Relaxed crystal structures

AuSc3O6 (P-1), relaxed in r2SCAN:
{"group": "P-1", "cell": {"a": 3.272, "b": 5.285, "c": 6.785, "alpha": 88.46, "beta": 77.81, "gamma": 89}, "sites": [["Au", "1a", 0, 0, 0], ["Sc", "1b", 0, 0, 0.5], ["Sc", "2i", 0.386, 0.5292, 0.758], ["O", "2i", 0.1228, 0.1981, 0.2253], ["O", "2i", 0.1732, 0.6672, 0.1032], ["O", "2i", 0.4717, 0.2552, 0.5413]]}

AuSc3O6 (Pbca), relaxed in r2SCAN:
{"group": "Pbca", "cell": {"a": 10.168, "b": 9.902, "c": 9.845}, "sites": [["Au", "4a", 0, 0, 0], ["Au", "4b", 0, 0, 0.5], ["Sc", "8c", 0.2845, -0.0221, 0.2644], ["Sc", "8c", 0.2529, 0.2768, 0.0185], ["Sc", "8c", 0.0007, 0.2321, 0.2819], ["O", "8c", 0.1195, 0.1788, 0.6553], ["O", "8c", 0.6357, 0.0907, 0.1216], ["O", "8c", 0.1403, 0.6046, 0.1027], ["O", "8c", 0.6009, 0.6335, 0.1169], ["O", "8c", 0.1394, 0.6323, 0.6833], ["O", "8c", 0.6273, 0.1356, 0.58]]}

Bi3ScO6 (R-3), relaxed in r2SCAN:
{"group": "R-3", "cell": {"a": 10.219, "c": 10.647}, "sites": [["Bi", "18f", 0.0488, 0.2577, 0.2023], ["Sc", "3a", 0, 0, 0], ["Sc", "3b", 0, 0, 0.5], ["O", "18f", 0.0213, 0.1723, 0.8767], ["O", "18f", 0.0533, 0.1965, 0.3928]]}

Bi3ScO6 (Ia-3), relaxed in r2SCAN:
{"group": "Ia-3", "cell": {"a": 10.8}, "sites": [["Sc", "8a", 0, 0, 0], ["Bi", "24d", 0.2865, 0, 0.25], ["O", "48e", 0.0877, 0.1309, 0.6242]]}

La3ScO6 (Ia-3), relaxed in r2SCAN:
{"group": "Ia-3", "cell": {"a": 10.999}, "sites": [["Sc", "8a", 0, 0, 0], ["La", "24d", 0.2837, 0, 0.25], ["O", "48e", 0.089, 0.1298, 0.6238]]}

BiPd3O6 (Cmmm), relaxed in r2SCAN:
{"group": "Cmmm", "cell": {"a": 7.197, "b": 10.271, "c": 3.352}, "sites": [["Bi", "2a", 0, 0, 0], ["Pd", "2b", 0.5, 0, 0], ["Pd", "4f", 0.25, 0.25, 0.5], ["O", "4j", 0, 0.165, 0.5], ["O", "8p", 0.2029, 0.369, 0]]}
